Relaxed structures: amorphous SiO2/HfO2 with an oxide layer of 75% Rb and 25% La

Each slab has the added oxide between SiO2 below and HfO2 above. Learned potentials melted, quenched and relaxed it. DFT then relaxed only its middle, for up to 12 steps.

A slab (Hf24La2O102Rb6Si24), relaxed in r2SCAN:
158
Lattice="10.5 0 0 0 10.5 0 0 0 29" pbc="T T F"
O 8.508 2.124 5.12
O 8 7.351 5.131
O 0.157 7.94 5.088
O 2.84 7.321 5.17
O 0.565 1.267 5.274
O 5.411 6.386 5.335
O 2.162 9.77 5.284
O 5.884 2.443 5.36
O 3.276 1.653 5.491
O 7.429 4.682 5.488
O 9.048 9.944 5.486
Si 1.643 8.293 5.667
Si 9.2 8.319 5.737
Si 9.534 1 5.753
Si 7.337 3.072 5.794
Si 6.974 6.236 5.807
Si 1.981 0.748 5.9
Si 3.934 6.487 6.029
Si 4.66 1.943 6.309
O 3.195 5.057 6.254
O 4.979 0.571 7.125
O 9.196 7.953 7.34
O 1.437 8.235 7.264
O 9.583 1.3 7.356
O 7.467 2.858 7.402
O 4.41 3.12 7.399
O 7.012 6.582 7.408
O 1.915 0.639 7.545
Si 3.121 4.091 7.542
O 4.149 7.168 7.471
O 1.792 3.168 7.674
O 7.395 0.229 7.972
Si 8.22 1.629 8.16
Si 5.835 0.018 8.378
Si 8.152 7.243 8.368
O 5.716 8.911 8.482
Si 1.863 1.843 8.637
O 9.175 5.94 8.648
Si 4.412 8.06 8.791
Si 1.682 8.528 8.828
O 3.299 4.896 8.925
O 3.188 9.114 8.999
O 0.558 1.614 9.549
O 1.742 7.072 9.565
O 3.101 1.858 9.658
O 8.238 1.918 9.746
O 0.609 9.425 9.666
O 5.475 0.684 9.768
Rb 6.157 4.216 9.798
O 7.669 7.758 9.815
Si 9.71 5.353 10.046
Si 2.96 6.078 9.982
O 4.344 6.967 10.007
O 0.713 4.659 10.108
Si 0.475 0.323 10.523
O 8.682 4.358 10.682
O 9.639 6.673 11.09
O 9.608 0.407 11.33
Si 2.912 1.62 11.274
Si 5.496 0.239 11.369
Si 8.362 1.515 11.37
O 2.7 5.456 11.448
Si 8.075 7.362 11.411
O 1.818 0.392 11.478
Si 1.444 4.365 11.575
O 6.964 0.796 11.829
O 2.226 2.964 11.823
O 5.116 9.293 11.779
O 4.346 1.351 11.939
O 7.26 6.112 12.037
O 8.363 8.564 12.396
O 8.583 2.633 12.472
O 0.362 4.506 12.701
Hf 8.831 4.776 12.794
La 0.273 8.119 12.861
Rb 4.8 7.003 13.238
O 9.466 6.441 13.884
O 1.952 7.025 13.889
Rb 6.152 2.533 14.193
O 10.386 9.819 14.273
O 8.342 4.289 14.649
La 8.471 9.469 15.113
Rb 2.848 9.824 15.05
Rb 0.641 2.462 15.164
Si 1.62 6.523 15.396
O 3.822 1.801 15.509
O 0.806 5.125 15.623
Hf 9.283 5.657 15.775
O 7.747 1.047 15.972
O 7.764 7.087 16.025
O 0.355 7.491 15.973
O 3.04 6.723 16.177
Hf 4.035 2.314 17.281
O 8.841 3.911 17.313
O 5.848 3.215 17.549
Hf 7.811 2.102 17.597
O 2.345 3.329 17.621
O 2.117 8.896 17.598
O 8.964 8.991 17.575
O 5.553 8.351 17.677
Hf 7.462 7.496 17.939
Hf 3.541 7.516 18.008
Hf 0.44 7.922 18.001
O 9.424 6.395 18.096
O 4.286 0.614 18.257
O 9.498 1.279 18.369
O 4.162 5.674 18.663
O 1.715 6.495 18.672
O 7.049 0.639 18.861
O 7.082 5.841 18.961
Rb 1.675 0.783 19.105
Hf 2.251 4.576 19.134
Hf 9.034 4.694 19.148
Hf 5.642 4.432 19.231
Hf 5.458 9.848 19.185
Hf 8.876 10.158 19.27
O 0.349 3.892 19.644
O 3.895 3.383 19.744
O 7.468 3.401 19.683
O 3.943 8.599 19.738
O 7.326 8.713 19.687
O 0.064 8.954 19.68
O 2.086 4.724 21.363
O 5.583 4.731 21.361
O 9.084 4.725 21.358
O 2.086 9.973 21.362
O 5.584 9.98 21.359
O 9.081 9.976 21.359
O 9.084 7.448 21.55
O 2.083 2.196 21.555
O 5.583 2.203 21.553
O 9.084 2.199 21.555
O 2.083 7.446 21.556
O 5.583 7.453 21.559
Hf 0.335 3.312 21.844
Hf 3.833 3.316 21.844
Hf 7.334 3.317 21.842
Hf 0.334 8.562 21.841
Hf 3.832 8.565 21.846
Hf 7.334 8.567 21.842
Hf 2.083 0.726 22.946
Hf 5.583 0.73 22.943
Hf 9.082 0.727 22.944
Hf 2.083 5.976 22.948
Hf 5.583 5.979 22.947
Hf 9.083 5.979 22.942
O 0.333 4.683 23.316
O 3.834 4.684 23.319
O 7.334 4.685 23.316
O 0.332 9.932 23.313
O 3.835 9.934 23.32
O 7.334 9.935 23.317
O 0.333 1.874 23.374
O 3.833 1.876 23.37
O 7.332 1.877 23.368
O 0.331 7.125 23.371
O 3.831 7.125 23.374
O 7.336 7.127 23.369

A slab (Hf24La2O102Rb6Si24), relaxed in r2SCAN:
158
Lattice="10.5 0 0 0 10.5 0 0 0 30" pbc="T T F"
O 2.934 7.616 5.362
O 2.021 5.082 5.516
O 2.283 10.496 5.731
O 10.009 3.853 5.881
O 4.697 5.555 5.92
Si 3.159 6.142 6.046
O 1.854 2.555 6.136
O 7.084 4.106 6.137
Si 2.674 8.983 6.244
Si 1.091 3.98 6.314
O 6.705 0.15 6.495
Si 2.622 1.268 6.714
O 4.266 1.364 6.702
Si 8.585 3.684 6.728
O 9.384 10.019 6.691
Si 6.032 5.204 6.811
O 4.204 9.258 6.822
Si 5.177 0.056 7.101
O 8.49 2.088 7.071
O 6.965 6.523 7.064
O 1.292 8.655 7.076
Si 8.154 0.487 7.222
O 9.471 7.399 7.294
Si 10.236 8.835 7.487
O 2.877 6.383 7.634
O 1.141 4.42 7.881
O 8.774 4.814 7.908
Si 8.352 6.4 7.926
O 2.164 1.002 8.274
O 5.543 4.683 8.284
Si 2.068 5.465 8.697
O 5.476 10.496 8.664
O 8.065 0.122 8.8
O 10.206 9.215 9.068
O 3.198 4.444 9.384
O 5.574 2.556 9.546
Si 4.78 4.026 9.549
O 8.228 6.721 9.497
Si 2.467 0.324 9.719
O 1.172 6.342 9.655
O 2.87 9.239 9.688
Si 5.237 0.998 9.934
Si 9.066 10.074 9.947
O 3.682 1.203 10.283
Rb 8.381 3.543 10.69
O 1.324 0.383 10.789
O 8.221 9.003 10.85
O 9.469 0.858 10.867
Si 8.498 7.408 10.943
O 5.134 4.557 11.036
O 4.966 8.224 11.012
Si 3.373 8.608 11.113
O 5.945 0.305 11.21
Si 0.975 6.663 11.232
O 10.061 7.402 11.401
O 2.292 7.512 11.666
Si 0.356 1.139 11.837
O 0.818 2.741 11.774
O 7.59 6.545 11.941
O 0.787 5.295 12.021
Si 5.366 9.505 12.085
O 3.677 9.734 12.275
Si 4.638 4.44 12.588
Si 1.375 3.955 12.745
O 3.025 4.273 12.716
O 0.25 0.543 13.259
O 5.256 3.146 13.339
O 7.593 4.279 13.345
O 5.393 5.741 13.293
Si 7.064 5.891 13.351
O 6.089 9.132 13.405
Rb 8.622 9.707 14.108
Si 6.664 3.171 14.213
O 0.806 3.861 14.217
O 7.21 1.718 14.454
O 7.799 6.542 14.584
Rb 3.743 8.441 14.783
La 9.543 5.01 15.497
O 6.415 3.893 15.658
Rb 0.845 1.151 15.838
Rb 2.903 4.513 15.874
O 0.77 6.525 15.875
O 9.499 3.072 16.649
Rb 6.666 8.024 16.583
La 6.266 1.274 16.71
O 9.88 9.204 16.893
O 2.272 9.462 16.882
O 4.825 10.11 17.049
Hf 0.952 8.025 17.097
O 4.701 5.917 17.334
O 4.658 2.907 17.539
Hf 6.128 4.495 17.601
O 7.864 5.597 17.65
O 7.827 0.226 17.805
Hf 9.139 2.805 18.511
O 7.193 2.942 18.468
Hf 3.6 9.681 18.507
O 2.446 7.704 18.642
Hf 9.168 9.703 18.704
O 10.195 1.102 18.753
O 2.534 4.4 18.843
O 10.418 7.517 18.785
O 10.106 4.582 18.887
O 2.595 0.968 19.01
O 5.021 8.085 19.02
Hf 3.596 2.696 19.183
Hf 4.041 6.361 19.178
O 7.894 8.083 19.18
Hf 8.867 6.25 19.273
O 5.362 4.82 19.592
O 5.323 0.075 19.871
O 0.243 9.639 20.227
Hf 1.08 4.57 20.332
Hf 1.29 7.932 20.403
Hf 6.362 8.815 20.386
Hf 0.741 1.09 20.529
O 2.529 6.136 20.645
O 2.059 2.768 20.748
O 2.993 9.215 20.709
O 9.952 2.736 20.768
O 7.813 5.557 20.832
O 7.761 10.294 20.757
O 4.692 2.571 20.851
O 10.365 6.229 20.934
Hf 6.052 1.074 21.538
Hf 6.023 4.768 21.537
O 5.051 6.702 21.496
O 7.035 3.016 21.821
O 7.539 7.952 21.993
O 2.011 0.75 22.229
O 5.539 9.441 22.23
O 10.022 0.725 22.352
O 1.647 4.606 22.354
O 1.865 7.865 22.369
Hf 3.223 2.614 22.491
Hf 8.829 2.471 22.643
O 4.271 4.432 22.643
Hf 8.862 6.293 22.608
O 9.908 8.084 22.607
Hf 3.166 6.226 22.668
Hf 3.454 9.65 22.677
O 9.517 4.389 22.848
O 4.45 1.074 22.915
O 7.522 0.887 23.012
Hf 8.525 9.593 23.014
O 6.953 5.806 23.388
Hf 6.079 7.67 23.467
O 4.084 7.817 23.729
Hf 0.83 0.823 23.942
Hf 0.654 4.438 24.048
Hf 0.768 7.976 24.067
O 2.042 2.655 24.154
O 10.038 2.473 24.336
O 2.123 9.701 24.308
O 2.035 6.081 24.377
O 10.058 6.264 24.389
O 7.355 8.797 24.419
O 10.096 9.734 24.492

A slab (Hf24La2O102Rb6Si24), relaxed in r2SCAN:
158
Lattice="10.5 0 0 0 10.5 0 0 0 30" pbc="T T F"
O 0.076 7.246 5.41
O 2.615 6.814 5.586
O 7.717 6.801 5.939
O 3.907 4.44 5.99
O 5.443 2.107 6.077
O 6.523 4.466 6.128
O 1.752 9.341 6.052
O 3.986 0.092 6.236
O 5.176 6.732 6.228
Si 1.427 7.761 6.162
Si 9.23 7.217 6.339
Si 3.738 6.014 6.418
O 6.92 10.473 6.422
O 9.103 8.836 6.525
Si 5.208 3.607 6.553
Si 6.545 5.991 6.695
Si 5.449 0.635 6.756
Si 2.524 10.424 6.984
O 1.488 1.186 7.209
Si 8.323 10.082 7.193
O 9.348 0.839 7.395
O 10.342 3.313 7.423
O 9.539 5.99 7.383
O 1.266 7.563 7.778
Si 0.108 1.765 7.904
O 3.376 6.123 8.003
O 5.057 3.62 8.17
Si 10.142 4.735 8.204
O 6.45 5.825 8.346
O 5.37 0.556 8.375
O 2.964 9.984 8.502
O 7.96 9.428 8.619
O 1.083 5.178 8.814
Si 2.001 6.512 8.774
Si 5.653 4.68 9.233
Si 4.172 0.146 9.381
O 0.061 1.831 9.497
O 9.166 4.723 9.503
O 3.431 1.489 9.979
O 8.958 7.387 9.968
Rb 5.858 7.721 10.005
Si 8.799 9.002 10.011
O 6.574 3.732 10.169
O 4.46 5.207 10.184
O 2.397 7.208 10.195
O 10.205 9.832 10.156
O 4.683 9.822 10.608
Si 9.022 5.874 10.657
Si 10.391 0.86 10.775
O 7.885 9.339 11.319
Si 2.815 1.77 11.447
O 7.588 5.629 11.397
O 1.258 1.215 11.6
O 9.061 1.08 11.663
O 3.025 3.373 11.718
Si 6.936 4.078 11.744
Si 4.014 4.67 11.684
O 10.244 5.767 11.662
Si 2.704 7.432 11.831
O 6.173 0.668 11.906
Si 7.711 0.283 12.186
O 3.379 6.004 12.319
O 3.752 8.569 12.329
Si 4.747 10.184 12.293
O 5.425 4.378 12.423
O 3.6 0.858 12.537
O 1.292 7.637 12.583
O 7.785 3.214 12.692
Si 0.234 6.413 13.099
Rb 6.291 6.92 13.296
O 7.87 0.056 13.798
O 5.348 9.805 13.79
O 1.104 5.389 13.95
O 9.545 7.075 13.933
Rb 1.05 10.003 14.222
Si 6.653 9.986 14.814
O 6.919 8.485 15.255
Rb 8.329 3.006 15.403
Rb 4.174 2.16 15.564
Rb 4.452 7.46 15.831
O 3.065 10.066 16.019
O 6.475 0.408 16.116
La 1.373 6.147 16.097
La 8.552 7.226 16.095
O 6.783 5.479 16.39
O 10.157 9.033 16.375
O 3.127 4.868 16.627
O 9.946 5.131 16.714
O 1.975 8.04 17.766
Hf 3.041 9.835 17.86
O 4.965 8.949 18.031
O 8.038 8.942 18.04
Hf 9.918 9.933 18.03
O 8.469 0.967 18.095
O 1.258 0.491 18.232
O 4.627 0.95 18.185
Hf 6.459 10.309 18.232
Hf 6.561 5.247 18.294
O 4.824 6.363 18.323
O 8.337 6.401 18.377
Hf 3.334 4.925 18.569
O 1.326 5.635 18.551
Hf 9.849 4.958 18.687
O 5.163 3.808 18.806
O 7.99 3.844 18.878
O 2.765 3.136 19.309
O 10.363 3.129 19.348
O 10.192 8.595 19.508
Hf 8.501 2.103 19.729
Hf 1.474 7.434 19.681
Hf 1.323 1.777 19.798
Hf 4.606 2.116 19.751
Hf 4.839 7.767 19.813
Hf 8.23 7.766 19.84
O 3.06 8.71 19.939
O 6.569 1.237 20.005
O 6.54 8.974 20.021
O 6.599 6.327 20.237
O 10.026 0.815 20.311
O 3.143 6.154 20.28
O 10.023 6.196 20.312
O 3.078 0.877 20.351
O 1.33 2.133 21.928
O 4.821 2.133 21.928
O 8.327 2.128 21.926
O 1.333 7.38 21.909
O 4.816 7.381 21.91
O 8.327 7.375 21.907
O 8.328 4.846 22.112
O 1.328 4.851 22.121
O 4.828 4.852 22.121
O 1.331 10.105 22.111
O 4.827 10.105 22.111
O 8.328 10.101 22.105
Hf 3.078 0.724 22.409
Hf 6.579 0.719 22.403
Hf 10.08 0.718 22.404
Hf 3.078 5.968 22.4
Hf 6.579 5.963 22.395
Hf 10.078 5.962 22.395
Hf 1.328 3.381 23.515
Hf 4.828 3.382 23.515
Hf 8.328 3.379 23.511
Hf 1.33 8.628 23.496
Hf 4.827 8.63 23.496
Hf 8.329 8.627 23.491
O 3.077 2.086 23.891
O 6.579 2.083 23.881
O 10.078 2.081 23.883
O 3.078 4.531 23.934
O 6.581 4.528 23.933
O 10.075 4.526 23.933
O 3.077 7.336 23.874
O 6.576 7.334 23.861
O 10.079 7.331 23.863
O 3.078 9.778 23.927
O 6.58 9.774 23.923
O 10.077 9.772 23.921

A slab (Hf24La2O102Rb6Si24), relaxed in r2SCAN:
158
Lattice="10.5 0 0 0 10.5 0 0 0 30" pbc="T T F"
O 3.533 9.895 5.441
O 1.272 0.677 5.53
O 3.287 2.171 5.497
O 3.229 7.18 5.79
O 9.991 2.781 5.884
Si 2.821 0.724 6.044
O 2.45 4.68 6.008
O 9.232 0.253 6.233
O 5.011 3.895 6.185
Si 0.002 1.269 6.291
O 7.404 2.807 6.34
Si 3.462 3.5 6.404
Si 3.416 8.642 6.472
Si 2.376 6.126 6.702
Si 8.826 3.444 6.812
O 8.62 5.064 6.911
O 0.836 6.633 6.864
Si 6.089 3.212 7.188
O 1.993 8.897 7.268
O 4.726 8.61 7.405
O 7.237 9.408 7.359
Si 8.752 9.887 7.533
O 6.768 6.92 7.604
O 3.221 0.674 7.65
O 9.786 8.64 7.705
Si 0.744 7.982 7.794
O 0.48 1.343 7.851
O 5.498 1.942 8.01
O 3.233 3.182 8.003
Si 7.53 5.58 8.027
Si 6.188 8.374 8.023
O 6.457 4.384 8.239
O 3.021 6.167 8.217
O 9.069 2.975 8.354
Si 3.953 1.817 8.552
O 8.807 0.345 8.852
Si 9.789 1.639 8.911
O 1.099 7.509 9.339
O 8.35 5.867 9.388
Si 2.626 6.97 9.583
O 6.098 8.668 9.619
O 3.479 8.332 9.862
O 3.648 1.45 10.066
O 10.275 1.815 10.424
Si 4.846 8.633 10.667
Si 8.603 5.282 10.909
O 2.95 6.019 10.863
O 7.481 4.08 11.027
O 10.042 4.414 10.958
O 5.769 2.055 11.301
Si 4.432 1.16 11.459
O 4.788 10.039 11.478
Si 10.345 2.95 11.608
O 5.109 7.343 11.624
Rb 8.28 9.28 11.644
O 5.056 4.588 11.756
Si 6.27 3.497 11.885
Si 4.245 5.968 11.894
O 8.615 6.421 11.99
O 1.318 2.905 12.268
O 3.538 1.56 12.728
O 9.273 2.66 12.755
Rb 0.584 5.978 13.152
O 6.737 3.131 13.394
O 3.712 6.097 13.386
Si 2.263 2.34 13.511
O 7.872 0.586 13.668
Si 8.077 2.141 13.758
O 2.816 3.742 14.169
O 1.617 1.381 14.576
Si 3.512 5.117 14.718
Rb 3.349 9.557 15.073
O 8.383 2.728 15.242
O 4.873 4.796 15.459
O 2.483 6.082 15.494
Rb 7.085 6.77 15.467
O 10.026 6.139 15.931
Rb 9.543 10.299 15.912
O 5.199 0.583 16.384
La 6.075 3.04 16.407
La 9.608 3.95 16.746
Hf 1.144 6.544 16.878
O 7.088 9.005 17.113
O 7.532 4.703 17.217
O 1.659 8.477 17.209
O 7.485 1.206 17.331
Si 6.382 10.462 17.259
Rb 2.324 1.527 17.548
O 1.296 4.568 17.558
O 6.272 3.164 18.939
O 3.569 3.452 18.949
O 6.087 10.376 18.904
O 8.919 3.19 19.018
O 0.981 6.665 18.997
O 3.509 6.682 18.994
O 6.266 6.724 18.979
O 8.756 6.766 18.996
O 3.402 10.037 18.984
Hf 2.327 8.407 19.175
O 8.719 10.213 19.167
Hf 2.354 4.976 19.333
Hf 7.388 5.018 19.279
Hf 7.42 8.444 19.269
Hf 7.471 1.52 19.418
O 0.578 1.456 20.112
O 0.722 8.722 20.37
Hf 4.773 3.155 20.539
Hf 10.045 6.722 20.508
Hf 4.643 10.309 20.54
Hf 10.108 3.116 20.648
O 0.765 4.731 20.564
Hf 4.889 6.744 20.558
Hf 10.05 10.308 20.63
O 5.95 4.94 20.731
O 5.976 8.556 20.674
O 6.003 1.454 20.793
O 8.727 5.021 20.968
O 3.453 8.408 21.023
O 8.728 8.384 21.016
O 3.515 1.488 21.067
O 8.697 1.516 21.101
O 3.462 5.011 21.069
O 4.614 3.221 22.688
O 9.867 3.215 22.704
O 4.615 6.722 22.684
O 9.867 6.717 22.705
O 4.614 10.223 22.688
O 9.865 10.214 22.702
O 2.089 3.221 22.886
O 7.341 3.223 22.893
O 2.086 6.72 22.882
O 7.343 6.725 22.893
O 2.087 10.218 22.883
O 7.339 10.227 22.895
Hf 3.206 1.47 23.169
Hf 8.457 1.473 23.189
Hf 3.205 4.972 23.169
Hf 8.458 4.973 23.189
Hf 3.205 8.47 23.167
Hf 8.457 8.476 23.187
Hf 0.626 3.217 24.284
Hf 5.867 3.224 24.276
Hf 0.625 6.718 24.284
Hf 5.867 6.725 24.273
Hf 0.625 10.216 24.282
Hf 5.865 10.226 24.276
O 4.576 1.477 24.645
O 4.574 4.978 24.643
O 4.574 8.475 24.641
O 1.776 1.467 24.701
O 7.017 1.477 24.711
O 9.834 1.467 24.657
O 1.772 4.971 24.701
O 7.014 4.975 24.706
O 9.83 4.966 24.662
O 1.774 8.465 24.701
O 7.014 8.476 24.707
O 9.83 8.474 24.661

A slab (Hf24La2O102Rb6Si24), relaxed in r2SCAN:
158
Lattice="10.5 0 0 0 10.5 0 0 0 29" pbc="T T F"
O 6.418 1.572 5.166
O 6.151 4.342 5.192
O 4.098 6.416 5.168
O 1.29 6.825 5.212
O 8.534 3.008 5.339
O 9.166 7.465 5.312
O 7.341 9.453 5.473
O 0.769 2.7 5.738
Si 6.956 3.012 5.736
O 6.619 6.899 5.744
O 4.811 10.078 5.731
O 10.021 4.987 5.801
Si 5.498 5.743 5.8
Si 6.309 0.128 5.926
Si 10.364 6.546 5.942
Si 2.75 7.057 5.907
Si 7.791 7.989 6.026
Si 9.867 3.431 6.147
O 2.774 8.665 6.137
O 2.642 0.963 6.196
Si 3.431 10.082 6.56
Si 2.055 2.389 6.694
O 3.116 3.634 6.715
Rb 10.412 9.99 6.816
O 5.06 5.32 7.306
O 2.64 6.227 7.3
O 6.863 2.955 7.369
O 6.517 0.387 7.511
O 10.346 6.828 7.553
O 8.091 8.083 7.634
O 9.66 3.035 7.722
Si 3.524 4.917 7.659
O 3.594 10.123 8.167
O 1.585 2.335 8.253
Si 6.589 1.735 8.396
Si 9.029 7.041 8.473
O 8.13 5.674 8.647
O 5.056 1.756 8.929
Si 0.065 2.329 8.904
O 9.924 0.808 9.171
O 3.447 4.651 9.226
Si 4.284 0.414 9.476
O 7.619 1.682 9.612
O 6.49 7.433 9.633
Si 7.089 5.939 9.934
O 9.572 7.596 9.869
O 5.237 9.716 9.928
O 6.004 4.761 10.011
O 0.144 3.208 10.198
Si 8.613 0.563 10.27
O 7.787 9.664 10.373
Si 4.443 4.748 10.543
O 3.283 0.955 10.617
Si 6.382 8.788 10.56
Rb 1.976 7.998 11.106
O 10.483 5.587 11.193
O 4.205 6.206 11.213
O 7.967 6.081 11.288
O 4.188 3.435 11.403
Si 9.434 6.838 11.394
Si 0.107 4.045 11.601
O 9.297 0.895 11.651
Si 4.06 1.84 11.879
O 5.899 8.236 11.994
O 5.439 1.181 12.171
O 9.349 3.395 12.415
O 1.465 3.87 12.427
Si 4.829 7.037 12.58
O 9.824 7.788 12.551
Si 9.5 1.84 12.975
O 3.047 1.903 13.152
O 3.596 7.731 13.315
O 0.53 1.708 13.494
O 5.581 5.967 13.464
Rb 6.482 3.398 13.622
Si 1.776 2.803 13.663
O 8.432 1.375 14.042
Rb 1.123 9.3 14.403
Rb 5.852 9.942 14.514
O 1.95 3.558 15.04
Rb 7.982 6.182 15.285
La 4.112 6.023 15.49
O 9.318 3.615 15.679
Hf 8.915 1.772 16.021
O 5.514 4.3 15.983
O 0.027 0.54 16.095
O 5.562 7.522 16.117
O 7.129 1.383 16.782
La 0.632 4.171 17.1
O 1.927 6.157 17.488
O 9.759 6.004 17.797
O 1.791 9.141 17.817
O 9.901 2.135 17.9
Hf 5.742 4.19 17.911
O 4.476 5.823 17.912
O 7.02 5.854 17.894
O 9.759 9.084 17.944
O 7.06 9.27 17.897
O 4.554 9.469 17.871
Hf 0.465 0.237 18.022
O 4.786 2.27 17.982
Hf 5.868 7.597 18.114
Hf 5.94 0.497 18.202
Hf 0.623 7.505 18.343
O 2.166 0.832 19.009
O 7.401 3.685 19.01
O 2.213 3.907 18.986
Hf 8.479 5.74 19.348
Hf 3.242 9.316 19.349
Hf 3.125 5.751 19.368
Hf 3.422 2.348 19.464
Hf 8.714 2.312 19.52
Hf 8.404 9.222 19.453
O 7.385 0.667 19.574
O 7.344 7.504 19.68
O 2.045 7.481 19.763
O 4.556 7.625 19.788
O 9.924 0.431 19.863
O 4.587 0.509 19.928
O 4.618 4.125 19.882
O 9.772 4.072 19.926
O 9.834 7.474 19.942
O 3.43 2.288 21.548
O 3.43 5.79 21.548
O 3.431 9.288 21.548
O 8.681 9.286 21.55
O 8.68 2.288 21.551
O 8.68 5.789 21.55
O 5.96 2.287 21.746
O 0.708 5.785 21.748
O 5.96 5.786 21.745
O 0.709 9.286 21.747
O 5.959 9.288 21.744
O 0.708 2.285 21.75
Hf 4.848 0.538 22.032
Hf 10.098 0.533 22.035
Hf 4.847 4.038 22.031
Hf 10.096 4.035 22.036
Hf 4.846 7.537 22.03
Hf 10.096 7.535 22.035
Hf 2.184 2.285 23.135
Hf 7.433 2.286 23.136
Hf 2.184 5.784 23.135
Hf 7.433 5.786 23.136
Hf 2.185 9.284 23.134
Hf 7.432 9.286 23.134
O 3.481 0.537 23.505
O 8.73 0.535 23.508
O 3.479 4.037 23.503
O 8.729 4.038 23.509
O 3.48 7.537 23.506
O 8.729 7.537 23.51
O 1.039 0.534 23.561
O 6.288 0.538 23.557
O 1.038 4.035 23.563
O 6.288 4.038 23.559
O 1.04 7.535 23.56
O 6.288 7.537 23.557

A slab (Hf24La2O102Rb6Si24), relaxed in r2SCAN:
158
Lattice="10.5 0 0 0 10.5 0 0 0 29" pbc="T T F"
O 2.559 4.74 5.017
O 4.433 6.752 5.03
O 5.259 4.156 5.086
O 10.474 4.151 5.354
Si 4.066 5.213 5.464
O 2.59 8.597 5.463
O 5.133 9.379 5.526
O 5.955 1.586 5.571
O 10.284 9.016 5.741
O 7.864 3.404 5.764
Si 4.122 8.143 5.87
Si 6.244 3.152 5.951
Si 1.242 4.993 5.968
O 0.971 6.608 6
O 7.634 10.082 6.028
Si 6.064 0.06 6.185
Si 1.165 8.214 6.171
Si 9.262 3.897 6.428
Si 8.955 9.348 6.667
O 3.843 5.244 7.063
O 9.126 5.378 7.07
O 8.441 7.936 7.241
O 5.896 3.523 7.497
O 1.379 4.453 7.52
O 4.256 7.725 7.468
O 9.848 2.943 7.643
O 5.434 0.229 7.684
O 1.408 8.662 7.704
Rb 2.739 1.058 7.815
O 6.817 6.023 7.844
Si 8.358 6.497 7.92
O 9.446 10.3 7.881
Si 3.867 6.323 8.257
Si 0.545 3.571 8.617
Si 6.134 4.733 8.558
Si 9.383 0.922 9.084
O 7.686 1.178 9.057
O 2.58 6.83 9.11
Si 6.242 0.333 9.213
O 4.828 5.477 9.238
Si 2.058 8.381 9.22
O 0.308 1.93 9.274
O 9.186 6.371 9.271
O 3.268 9.409 9.568
O 6.871 4.074 9.794
O 0.919 4.401 9.907
O 4.928 0.977 9.971
O 6.513 9.411 9.98
O 9.658 0.086 10.412
O 0.942 8.59 10.375
Si 3.815 10.458 10.794
Si 9.126 6.565 10.872
O 8.992 8.143 11.07
Si 10.156 9.254 11.117
O 2.62 0.719 11.43
O 8.635 3.456 11.388
Si 7.283 4.374 11.369
O 7.793 5.914 11.418
Si 1.114 4.863 11.505
O 10.427 6.005 11.634
Si 6.357 9.204 11.693
Rb 3.955 3.042 11.822
O 4.797 9.746 11.875
O 2.511 5.302 12.023
O 7.47 10.343 12.166
O 0.62 3.501 12.308
O 6.206 4.207 12.491
O 6.402 7.91 12.595
Si 9.574 3.184 12.675
O 10.113 9.645 12.702
O 9.351 1.599 13.005
Si 8.763 0.067 13.138
O 9.16 3.992 13.988
La 5.133 5.848 14.151
Rb 1.766 0.2 14.264
Rb 8.839 7.251 14.361
O 8.355 10.378 14.641
O 4.77 3.655 14.964
Rb 1.703 4.076 15.103
Rb 5.715 9.416 15.178
La 8.373 2.266 15.351
O 3.368 6.544 15.571
O 6.59 6.56 15.694
O 6.203 1.515 15.935
O 10.37 1.534 15.941
Si 4.861 2.481 16.033
O 3.424 1.69 16.144
Hf 3.215 6.691 17.499
O 4.945 7.981 17.485
O 5.187 2.869 17.601
O 1.23 7.724 17.593
O 8.605 7.759 17.61
O 8.282 0 17.737
O 1.472 5.229 17.69
O 8.416 5.259 17.705
Hf 6.648 6.628 17.677
O 1.476 10.399 17.69
Hf 10.182 1.028 17.802
O 4.891 5.451 17.792
O 8.572 2.482 17.936
O 4.865 0.223 17.997
Hf 2.995 1.216 18.131
Hf 6.662 1.286 18.209
Hf 10.169 6.533 18.153
O 1.022 2.368 18.442
Hf 1.418 9.022 19.248
Hf 4.898 9.086 19.224
Hf 8.407 9.075 19.232
O 3.296 2.789 19.345
Hf 8.257 4.012 19.266
Hf 1.617 4.06 19.309
Hf 4.937 4.07 19.268
O 3.163 7.976 19.273
O 6.67 7.986 19.314
O 6.625 2.745 19.597
O 10.171 4.983 19.677
O 6.692 5.286 19.68
O 10.166 7.826 19.653
O 10.157 10.418 19.668
O 3.216 5.265 19.771
O 3.064 10.456 19.768
O 6.714 10.467 19.77
O 1.422 4.048 21.403
O 4.924 4.049 21.403
O 8.425 4.048 21.402
O 1.424 9.297 21.405
O 4.922 9.298 21.404
O 8.426 9.298 21.405
O 1.424 1.323 21.597
O 4.924 1.324 21.599
O 8.421 1.324 21.596
O 1.423 6.575 21.595
O 4.924 6.575 21.598
O 8.423 6.574 21.596
Hf 3.173 0.208 21.887
Hf 6.672 0.209 21.888
Hf 10.172 0.209 21.886
Hf 3.173 5.46 21.885
Hf 6.673 5.46 21.886
Hf 10.172 5.459 21.885
Hf 1.424 2.794 22.986
Hf 4.924 2.795 22.986
Hf 8.423 2.795 22.986
Hf 1.423 8.044 22.987
Hf 4.924 8.045 22.988
Hf 8.425 8.044 22.988
O 3.173 1.648 23.412
O 6.673 1.647 23.415
O 10.172 1.648 23.409
O 3.172 4.089 23.36
O 6.675 4.088 23.359
O 10.172 4.089 23.36
O 3.172 6.897 23.411
O 6.674 6.896 23.413
O 10.174 6.897 23.411
O 3.173 9.338 23.363
O 6.673 9.337 23.362
O 10.174 9.339 23.362
